Relaxed structures from a DFT study of interstitial N at the coincidence interface of tetragonal MoSi2(110) with Ta-terminated WC-type TaN(0001)

They can include metastable forms and reference structures, such as a clean host or a free molecule. Learned potentials proposed many of the starting structures, and made any amorphous part.

A slab (Mo24N28Si48Ta36), relaxed in r2SCAN with the first 30 atoms held:
136
Lattice="9.0347 0 0 4.4959 7.8367 0 0 0 35.28" pbc="T T F"
N 6.079 0.051 13.647
N 7.564 2.652 13.641
N 10.568 2.676 13.634
N 3.025 5.264 13.631
N 9.002 5.301 13.569
N 3.051 0.059 13.673
N 9.061 0.054 13.688
N 4.552 2.669 13.652
N 6.036 5.262 13.674
Ta 7.537 4.374 15.035
Ta 10.449 4.485 14.988
Ta 9.072 7.039 15.046
Ta 9.118 1.787 15.095
Ta 3.07 1.867 15.096
Ta 4.491 4.326 15.123
Ta 12.073 6.965 15.097
Ta 6.097 1.79 15.19
Ta 6.049 6.993 15.201
Si 8.618 5.545 17.257
Si 1.763 1.58 17.391
Si 4.114 2.877 17.381
Si 8.509 3.006 17.367
Si 4.082 5.661 17.393
Si 10.723 6.897 17.359
Mo 4.014 0.326 17.503
Mo 8.524 0.362 17.492
Mo 10.94 4.186 17.479
Mo 6.291 4.3 17.481
Si 6.278 1.62 17.712
Si 6.337 6.859 17.71
N 0.033 0.054 5.373
Ta 3.06 1.807 6.527
Ta 6.028 1.808 6.527
Ta 9.061 1.759 6.452
Ta 4.537 4.382 6.526
Ta 7.538 4.403 6.506
Ta 10.57 4.401 6.503
Ta 6.004 7.038 6.455
Ta 9.045 7.032 6.506
Ta 12.087 7.037 6.453
N 0.031 0.052 7.999
N 3.046 0.053 7.975
N 6.048 0.053 7.974
N 1.531 2.67 7.971
N 4.541 2.666 7.976
N 7.549 2.67 7.973
N 3.025 5.274 7.972
N 6.041 5.275 7.975
N 9.049 5.279 7.96
Ta 10.558 4.407 9.348
Ta 3.034 1.793 9.367
Ta 6.052 1.792 9.368
Ta 9.059 1.797 9.359
Ta 4.536 4.411 9.367
Ta 7.545 4.407 9.353
Ta 6.036 7.018 9.367
Ta 9.045 7.021 9.354
Ta 12.055 7.018 9.36
N 0.034 0.051 10.809
N 3.033 0.052 10.808
N 6.058 0.058 10.803
N 1.527 2.661 10.797
N 4.545 2.662 10.813
N 7.55 2.658 10.802
N 3.03 5.281 10.797
N 6.034 5.286 10.807
N 9.046 5.28 10.785
Ta 3.037 1.793 12.238
Ta 6.055 1.791 12.248
Ta 9.066 1.792 12.23
Ta 4.535 4.407 12.24
Ta 7.539 4.409 12.208
Ta 10.551 4.409 12.199
Ta 9.039 7.026 12.211
Ta 12.061 7.015 12.23
Ta 6.033 7.02 12.258
Si 0.652 0.994 19.723
Mo 2.921 2.287 19.727
Mo 7.446 2.315 19.733
Si 5.175 3.614 19.723
Si 9.711 3.607 19.678
Si 2.913 4.903 19.702
Si 7.434 4.912 19.716
Mo 5.152 6.216 19.746
Mo 9.69 6.206 19.702
Si 11.934 7.523 19.727
Si 5.15 0.975 19.79
Si 7.443 7.532 19.792
Mo 4.054 0.334 22.002
Mo 8.565 0.341 21.988
Si 1.798 1.656 21.99
Si 6.323 1.656 22.009
Si 4.03 2.948 21.991
Si 8.56 2.95 22.006
Mo 6.303 4.259 21.987
Mo 10.817 4.259 21.98
Si 4.04 5.566 22.012
Si 8.571 5.564 21.992
Si 6.276 6.861 22.012
Si 10.798 6.856 21.988
Mo 2.917 2.297 24.247
Mo 9.681 6.216 24.248
Si 0.652 0.987 24.262
Si 5.172 0.987 24.27
Mo 7.435 2.299 24.25
Si 5.18 3.609 24.261
Si 9.7 3.609 24.261
Si 2.898 4.903 24.262
Si 7.418 4.905 24.262
Mo 5.162 6.215 24.252
Si 7.426 7.525 24.27
Si 11.944 7.527 24.261
Mo 4.049 0.338 26.5
Mo 8.567 0.338 26.498
Si 1.804 1.654 26.544
Si 6.322 1.654 26.546
Si 4.026 2.941 26.544
Si 8.544 2.941 26.545
Mo 6.297 4.256 26.498
Mo 10.815 4.256 26.499
Si 4.051 5.572 26.545
Si 8.569 5.572 26.544
Si 6.273 6.858 26.547
Si 10.791 6.859 26.545
Mo 2.914 2.297 28.693
Mo 7.432 2.297 28.694
Mo 5.162 6.215 28.694
Mo 9.68 6.215 28.694
Si 0.631 0.974 28.779
Si 5.149 0.975 28.781
Si 5.198 3.62 28.779
Si 9.716 3.62 28.78
Si 2.879 4.893 28.78
Si 7.396 4.893 28.779
Si 7.446 7.538 28.781
Si 11.964 7.538 28.779

A slab (Mo24N28Si48Ta36), relaxed in r2SCAN with the first 30 atoms held:
136
Lattice="9.0347 0 0 4.4959 7.8367 0 0 0 35.28" pbc="T T F"
N 6.079 0.051 13.647
N 7.564 2.652 13.641
N 10.568 2.676 13.634
N 3.025 5.264 13.631
N 9.002 5.301 13.569
N 3.051 0.059 13.673
N 9.061 0.054 13.688
N 4.552 2.669 13.652
N 6.036 5.262 13.674
Ta 7.537 4.374 15.035
Ta 10.449 4.485 14.988
Ta 9.072 7.039 15.046
Ta 9.118 1.787 15.095
Ta 3.07 1.867 15.096
Ta 4.491 4.326 15.123
Ta 12.073 6.965 15.097
Ta 6.097 1.79 15.19
Ta 6.049 6.993 15.201
Si 8.618 5.545 17.257
Si 1.763 1.58 17.391
Si 4.114 2.877 17.381
Si 8.509 3.006 17.367
Si 4.082 5.661 17.393
Si 10.723 6.897 17.359
Mo 4.014 0.326 17.503
Mo 8.524 0.362 17.492
Mo 10.94 4.186 17.479
Mo 6.291 4.3 17.481
Si 6.278 1.62 17.712
Si 6.337 6.859 17.71
N 7.368 0.817 5.585
Ta 9.122 1.828 6.447
Ta 3.052 1.803 6.511
Ta 6.051 1.958 6.454
Ta 4.574 4.429 6.516
Ta 10.574 4.415 6.504
Ta 7.571 4.488 6.528
Ta 12.202 6.94 6.452
Ta 6.115 7.003 6.535
Ta 9.015 7.003 6.519
N 0.051 0.034 7.961
N 6.028 0.04 7.979
N 3.048 0.056 7.989
N 1.529 2.664 7.951
N 4.51 2.674 7.987
N 7.545 2.69 7.958
N 3.021 5.248 7.982
N 6.047 5.286 7.991
N 9.055 5.286 7.981
Ta 6.045 1.79 9.346
Ta 9.058 1.792 9.343
Ta 12.053 7.019 9.344
Ta 3.035 1.794 9.369
Ta 4.531 4.405 9.372
Ta 7.546 4.407 9.368
Ta 10.557 4.405 9.355
Ta 6.033 7.021 9.383
Ta 9.055 7.027 9.363
N 0.031 0.054 10.801
N 3.036 0.056 10.814
N 6.06 0.061 10.793
N 1.526 2.66 10.791
N 4.546 2.661 10.81
N 7.55 2.655 10.792
N 3.03 5.28 10.795
N 6.034 5.284 10.814
N 9.049 5.281 10.789
Ta 3.037 1.793 12.24
Ta 6.056 1.792 12.243
Ta 9.065 1.792 12.226
Ta 4.535 4.407 12.242
Ta 7.539 4.408 12.212
Ta 10.551 4.409 12.201
Ta 9.04 7.026 12.215
Ta 12.061 7.016 12.227
Ta 6.033 7.021 12.263
Si 0.654 0.995 19.723
Mo 2.924 2.288 19.727
Mo 7.448 2.316 19.733
Si 5.177 3.614 19.724
Si 9.714 3.608 19.679
Si 2.915 4.903 19.702
Si 7.437 4.912 19.716
Mo 5.155 6.217 19.746
Mo 9.694 6.207 19.702
Si 11.936 7.523 19.728
Si 5.152 0.975 19.791
Si 7.446 7.532 19.792
Mo 4.058 0.335 22.002
Mo 8.57 0.342 21.988
Si 1.803 1.657 21.99
Si 6.328 1.657 22.009
Si 4.035 2.948 21.991
Si 8.565 2.951 22.006
Mo 6.307 4.26 21.987
Mo 10.822 4.259 21.98
Si 4.046 5.567 22.012
Si 8.576 5.565 21.993
Si 6.281 6.862 22.012
Si 10.803 6.856 21.988
Mo 2.923 2.298 24.247
Mo 9.688 6.217 24.249
Si 0.659 0.988 24.262
Si 5.178 0.988 24.27
Mo 7.442 2.3 24.251
Si 5.187 3.61 24.262
Si 9.707 3.611 24.262
Si 2.904 4.904 24.262
Si 7.425 4.905 24.262
Mo 5.169 6.216 24.252
Si 7.433 7.527 24.271
Si 11.951 7.528 24.262
Mo 4.058 0.339 26.5
Mo 8.576 0.339 26.499
Si 1.813 1.655 26.545
Si 6.331 1.655 26.546
Si 4.034 2.942 26.544
Si 8.552 2.942 26.545
Mo 6.306 4.257 26.499
Mo 10.824 4.257 26.499
Si 4.06 5.573 26.545
Si 8.578 5.573 26.545
Si 6.282 6.859 26.547
Si 10.799 6.859 26.545
Mo 2.924 2.298 28.694
Mo 7.442 2.298 28.695
Mo 5.171 6.216 28.695
Mo 9.689 6.216 28.694
Si 0.64 0.975 28.779
Si 5.158 0.976 28.782
Si 5.207 3.621 28.779
Si 9.725 3.621 28.78
Si 2.888 4.894 28.781
Si 7.405 4.894 28.779
Si 7.455 7.539 28.781
Si 11.973 7.539 28.779

A slab (Mo24N28Si48Ta36), relaxed in r2SCAN with the first 30 atoms held:
136
Lattice="9.0347 0 0 4.4959 7.8367 0 0 0 35.28" pbc="T T F"
N 6.079 0.051 13.647
N 7.564 2.652 13.641
N 10.568 2.676 13.634
N 3.025 5.264 13.631
N 9.002 5.301 13.569
N 3.051 0.059 13.673
N 9.061 0.054 13.688
N 4.552 2.669 13.652
N 6.036 5.262 13.674
Ta 7.537 4.374 15.035
Ta 10.449 4.485 14.988
Ta 9.072 7.039 15.046
Ta 9.118 1.787 15.095
Ta 3.07 1.867 15.096
Ta 4.491 4.326 15.123
Ta 12.073 6.965 15.097
Ta 6.097 1.79 15.19
Ta 6.049 6.993 15.201
Si 8.618 5.545 17.257
Si 1.763 1.58 17.391
Si 4.114 2.877 17.381
Si 8.509 3.006 17.367
Si 4.082 5.661 17.393
Si 10.723 6.897 17.359
Mo 4.014 0.326 17.503
Mo 8.524 0.362 17.492
Mo 10.94 4.186 17.479
Mo 6.291 4.3 17.481
Si 6.278 1.62 17.712
Si 6.337 6.859 17.71
Ta 3.038 1.795 6.507
Ta 6.049 1.796 6.507
Ta 9.061 1.794 6.506
Ta 4.537 4.408 6.507
Ta 7.546 4.408 6.503
Ta 10.56 4.407 6.5
Ta 6.034 7.02 6.509
Ta 9.046 7.021 6.503
Ta 12.059 7.02 6.506
N 0.031 0.053 7.975
N 3.039 0.054 7.974
N 6.055 0.055 7.971
N 1.529 2.664 7.97
N 4.541 2.666 7.975
N 7.552 2.664 7.971
N 3.03 5.279 7.97
N 6.037 5.28 7.973
N 9.05 5.279 7.965
Ta 10.559 4.407 9.349
Ta 3.037 1.795 9.363
Ta 6.049 1.794 9.364
Ta 9.06 1.793 9.361
Ta 4.536 4.407 9.363
Ta 7.545 4.407 9.353
Ta 6.033 7.02 9.369
Ta 9.045 7.021 9.354
Ta 12.058 7.02 9.361
N 0.035 0.051 10.81
N 3.035 0.054 10.807
N 6.056 0.059 10.803
N 1.53 2.661 10.796
N 4.545 2.662 10.811
N 7.548 2.659 10.801
N 3.031 5.278 10.796
N 6.034 5.284 10.806
N 9.046 5.28 10.782
Ta 3.037 1.793 12.238
Ta 6.056 1.791 12.248
Ta 9.066 1.792 12.231
Ta 4.535 4.407 12.24
Ta 7.538 4.409 12.208
Ta 10.551 4.409 12.199
Ta 9.04 7.026 12.212
Ta 12.061 7.015 12.232
Ta 6.034 7.02 12.259
Si 0.653 0.996 19.723
Mo 2.922 2.289 19.727
Mo 7.447 2.316 19.733
Si 5.176 3.615 19.724
Si 9.712 3.608 19.679
Si 2.914 4.904 19.702
Si 7.435 4.913 19.716
Mo 5.153 6.218 19.747
Mo 9.692 6.207 19.703
Si 11.935 7.524 19.728
Si 5.151 0.976 19.791
Si 7.444 7.533 19.792
Mo 4.055 0.336 22.002
Mo 8.568 0.343 21.99
Si 1.802 1.659 21.989
Si 6.325 1.658 22.008
Si 4.033 2.95 21.991
Si 8.562 2.952 22.005
Mo 6.306 4.261 21.986
Mo 10.819 4.261 21.982
Si 4.044 5.568 22.013
Si 8.572 5.566 21.993
Si 6.279 6.863 22.012
Si 10.799 6.857 21.989
Mo 2.923 2.298 24.247
Si 0.656 0.988 24.257
Si 5.172 0.988 24.269
Mo 7.435 2.303 24.25
Si 5.187 3.613 24.262
Si 9.703 3.613 24.257
Si 2.902 4.907 24.261
Si 7.42 4.906 24.266
Mo 5.17 6.215 24.255
Mo 9.681 6.221 24.251
Si 7.431 7.529 24.276
Si 11.947 7.528 24.26
Mo 4.043 0.342 26.52
Mo 8.57 0.334 26.487
Si 6.318 1.647 26.542
Si 1.802 1.668 26.532
Si 8.554 2.933 26.533
Si 4.039 2.953 26.54
Mo 6.313 4.258 26.518
Mo 10.821 4.266 26.488
Si 4.056 5.572 26.543
Si 8.576 5.567 26.547
Si 6.275 6.87 26.549
Si 10.795 6.864 26.543
Mo 7.434 2.244 28.679
Mo 2.922 2.356 28.678
Mo 5.192 6.236 28.7
Mo 9.659 6.201 28.7
Si 0.624 1.002 28.777
Si 5.151 1.013 28.828
Si 5.205 3.587 28.826
Si 9.732 3.598 28.777
Si 7.446 4.677 28.812
Si 2.883 4.956 28.751
Si 11.968 7.481 28.751
Si 7.406 7.76 28.813
N 7.425 6.218 29.602

A slab (Mo24N28Si48Ta36), relaxed in r2SCAN with the first 30 atoms held:
136
Lattice="9.0347 0 0 4.4959 7.8367 0 0 0 35.28" pbc="T T F"
N 6.079 0.051 13.647
N 7.564 2.652 13.641
N 10.568 2.676 13.634
N 3.025 5.264 13.631
N 9.002 5.301 13.569
N 3.051 0.059 13.673
N 9.061 0.054 13.688
N 4.552 2.669 13.652
N 6.036 5.262 13.674
Ta 7.537 4.374 15.035
Ta 10.449 4.485 14.988
Ta 9.072 7.039 15.046
Ta 9.118 1.787 15.095
Ta 3.07 1.867 15.096
Ta 4.491 4.326 15.123
Ta 12.073 6.965 15.097
Ta 6.097 1.79 15.19
Ta 6.049 6.993 15.201
Si 8.618 5.545 17.257
Si 1.763 1.58 17.391
Si 4.114 2.877 17.381
Si 8.509 3.006 17.367
Si 4.082 5.661 17.393
Si 10.723 6.897 17.359
Mo 4.014 0.326 17.503
Mo 8.524 0.362 17.492
Mo 10.94 4.186 17.479
Mo 6.291 4.3 17.481
Si 6.278 1.62 17.712
Si 6.337 6.859 17.71
Ta 3.038 1.795 6.507
Ta 6.049 1.796 6.507
Ta 9.061 1.794 6.506
Ta 4.537 4.408 6.508
Ta 7.546 4.408 6.503
Ta 10.56 4.407 6.5
Ta 6.034 7.02 6.509
Ta 9.046 7.021 6.503
Ta 12.059 7.02 6.506
N 0.031 0.053 7.975
N 3.039 0.054 7.974
N 6.055 0.055 7.971
N 1.529 2.664 7.97
N 4.541 2.665 7.975
N 7.551 2.664 7.971
N 3.03 5.279 7.97
N 6.037 5.28 7.973
N 9.05 5.279 7.965
Ta 10.559 4.407 9.349
Ta 3.037 1.795 9.363
Ta 6.049 1.794 9.364
Ta 9.06 1.793 9.361
Ta 4.535 4.407 9.363
Ta 7.545 4.407 9.353
Ta 6.033 7.02 9.369
Ta 9.045 7.021 9.354
Ta 12.058 7.02 9.361
N 0.035 0.051 10.81
N 3.035 0.054 10.807
N 6.056 0.059 10.803
N 1.53 2.661 10.796
N 4.545 2.662 10.811
N 7.548 2.659 10.801
N 3.031 5.278 10.796
N 6.034 5.284 10.806
N 9.047 5.28 10.782
Ta 3.037 1.793 12.238
Ta 6.055 1.791 12.248
Ta 9.066 1.792 12.231
Ta 4.535 4.407 12.24
Ta 7.538 4.409 12.208
Ta 10.551 4.409 12.199
Ta 9.039 7.026 12.212
Ta 12.061 7.015 12.232
Ta 6.034 7.02 12.259
Si 0.652 0.996 19.723
Mo 2.922 2.289 19.727
Mo 7.447 2.317 19.731
Si 5.176 3.615 19.724
Si 9.712 3.609 19.68
Si 2.914 4.904 19.703
Si 7.435 4.913 19.716
Mo 5.154 6.217 19.745
Mo 9.692 6.208 19.702
Si 11.935 7.524 19.729
Si 5.151 0.976 19.791
Si 7.444 7.533 19.793
Mo 4.055 0.336 22.003
Mo 8.567 0.343 21.985
Si 1.8 1.658 21.99
Si 6.327 1.659 22.011
Si 4.032 2.95 21.989
Si 8.562 2.951 22.007
Mo 6.305 4.261 21.985
Mo 10.819 4.261 21.982
Si 4.044 5.569 22.013
Si 8.573 5.566 21.991
Si 6.277 6.863 22.013
Si 10.801 6.859 21.989
Mo 2.919 2.3 24.247
Mo 7.44 2.299 24.25
Mo 9.686 6.22 24.248
Si 0.651 0.987 24.262
Si 5.176 0.992 24.273
Si 5.183 3.612 24.257
Si 9.701 3.613 24.265
Si 2.903 4.906 24.265
Si 7.421 4.908 24.257
Mo 5.164 6.222 24.252
Si 7.429 7.527 24.274
Si 11.953 7.533 24.262
Mo 4.054 0.342 26.506
Mo 8.571 0.342 26.517
Si 1.812 1.66 26.52
Si 4.037 2.948 26.537
Mo 6.302 4.26 26.475
Mo 10.819 4.26 26.505
Si 8.568 5.572 26.537
Si 10.792 6.86 26.52
Si 6.327 1.661 26.559
Si 8.546 2.947 26.558
Si 4.058 5.574 26.558
Si 6.278 6.859 26.56
Mo 2.929 2.307 28.687
Mo 7.438 2.301 28.717
Si 5.212 3.629 28.738
Si 7.392 4.892 28.738
Mo 5.167 6.22 28.717
Mo 9.676 6.215 28.687
Si 0.723 1.029 28.795
Si 5.145 0.978 28.803
Si 9.726 3.631 28.802
Si 2.878 4.889 28.802
Si 7.46 7.543 28.803
Si 11.88 7.492 28.792
N 8.571 0.339 29.899
